Relaxed surfaces of SiAs3Hf2 (P-4m2)

Miller indices refer to the conventional cell with roughly a = 3.6 Å, c = 8.2 Å. A slab's termination, or an adsorbate's site, needn't be the most stable one. Unless it was free, the lattice is the bulk crystal's, which may come from another functional.

A (001) slab with S added as an adsorbate (24 As, 16 Hf, 1 S and 8 Si atoms), relaxed in RPBE with the first 24 atoms held:
49
Lattice="7.3767 0 0 0 7.3767 0 0 0 29.6268" pbc="T T F"
As 0 1.844 6.286
As 3.688 1.844 6.286
As 0 5.533 6.286
As 3.688 5.533 6.286
Hf 1.844 0 7.247
Hf 5.533 0 7.247
Hf 1.844 3.688 7.247
Hf 5.533 3.688 7.247
Si 0 0 9.431
Si 3.688 0 9.431
As 1.844 1.844 9.441
As 5.533 1.844 9.441
Si 0 3.688 9.431
Si 3.688 3.688 9.431
As 1.844 5.533 9.441
As 5.533 5.533 9.441
Hf 0 1.844 11.608
Hf 3.688 1.844 11.608
Hf 0 5.533 11.608
Hf 3.688 5.533 11.608
As 1.844 0 12.609
As 5.533 0 12.609
As 1.844 3.688 12.609
As 5.533 3.688 12.609
As 0 1.837 14.499
As 3.688 1.842 14.504
As 0 5.539 14.499
As 3.688 5.535 14.504
Hf 1.842 0 15.519
Hf 5.534 0 15.519
Hf 1.834 3.688 15.499
Hf 5.542 3.688 15.499
Si 3.688 3.688 17.62
Si 0 0 17.748
Si 3.688 0 17.684
As 1.834 1.842 17.688
As 5.543 1.842 17.688
Si 0 3.688 17.679
As 1.834 5.535 17.688
As 5.543 5.535 17.688
Hf 3.688 1.981 19.821
Hf 3.688 5.395 19.821
Hf 0 1.858 19.926
Hf 0 5.519 19.926
As 1.801 3.688 20.888
As 5.576 3.688 20.888
As 2.308 0 21.111
As 5.069 0 21.111
S 0 0 21.843

A (001) slab with S added as an adsorbate (24 As, 16 Hf, 1 S and 8 Si atoms), relaxed in RPBE with the first 24 atoms held:
49
Lattice="7.3767 0 0 0 7.3767 0 0 0 29.6268" pbc="T T F"
As 0 1.844 6.286
As 3.688 1.844 6.286
As 0 5.533 6.286
As 3.688 5.533 6.286
Hf 1.844 0 7.247
Hf 5.533 0 7.247
Hf 1.844 3.688 7.247
Hf 5.533 3.688 7.247
Si 0 0 9.431
Si 3.688 0 9.431
As 1.844 1.844 9.441
As 5.533 1.844 9.441
Si 0 3.688 9.431
Si 3.688 3.688 9.431
As 1.844 5.533 9.441
As 5.533 5.533 9.441
Hf 0 1.844 11.608
Hf 3.688 1.844 11.608
Hf 0 5.533 11.608
Hf 3.688 5.533 11.608
As 1.844 0 12.609
As 5.533 0 12.609
As 1.844 3.688 12.609
As 5.533 3.688 12.609
As 0 1.839 14.495
As 3.688 1.837 14.502
As 0 5.543 14.498
As 3.688 5.539 14.506
Hf 1.847 0.001 15.518
Hf 5.53 0.001 15.518
Hf 1.848 3.689 15.496
Hf 5.529 3.689 15.496
Si 0 3.707 17.633
As 1.838 1.849 17.682
As 5.539 1.849 17.682
Si 3.688 3.681 17.672
As 1.845 5.527 17.68
As 5.532 5.527 17.68
Si 0 7.372 17.667
Si 3.688 0.003 17.762
Hf 0 1.875 19.841
Hf 0 5.457 19.803
Hf 3.688 1.961 19.891
Hf 3.688 5.326 19.91
As 1.846 7.371 20.756
As 5.531 7.371 20.756
As 1.828 3.679 20.963
As 5.549 3.679 20.963
S 0 0.455 22.187

A (001) slab (24 As, 16 Hf and 8 Si atoms), relaxed in RPBE with the first 24 atoms held:
48
Lattice="7.3767 0 0 0 7.3767 0 0 0 29.6268" pbc="T T F"
As 0 1.844 6.286
As 3.688 1.844 6.286
As 0 5.533 6.286
As 3.688 5.533 6.286
Hf 1.844 0 7.247
Hf 5.533 0 7.247
Hf 1.844 3.688 7.247
Hf 5.533 3.688 7.247
Si 0 0 9.431
Si 3.688 0 9.431
As 1.844 1.844 9.441
As 5.533 1.844 9.441
Si 0 3.688 9.431
Si 3.688 3.688 9.431
As 1.844 5.533 9.441
As 5.533 5.533 9.441
Hf 0 1.844 11.608
Hf 3.688 1.844 11.608
Hf 0 5.533 11.608
Hf 3.688 5.533 11.608
As 1.844 0 12.609
As 5.533 0 12.609
As 1.844 3.688 12.609
As 5.533 3.688 12.609
As 0 1.845 14.501
As 3.688 1.844 14.503
As 0 5.531 14.501
As 3.688 5.532 14.503
Hf 1.843 0 15.511
Hf 5.534 0 15.511
Hf 1.844 3.688 15.512
Hf 5.533 3.688 15.512
Si 0 0 17.69
Si 3.688 0 17.689
As 1.845 1.844 17.683
As 5.532 1.844 17.683
Si 0 3.688 17.689
Si 3.688 3.688 17.69
As 1.845 5.533 17.683
As 5.532 5.533 17.683
Hf 0 1.843 19.881
Hf 3.688 1.84 19.881
Hf 0 5.534 19.881
Hf 3.688 5.537 19.881
As 1.844 0 20.847
As 5.533 0 20.847
As 1.844 3.688 20.837
As 5.532 3.688 20.837
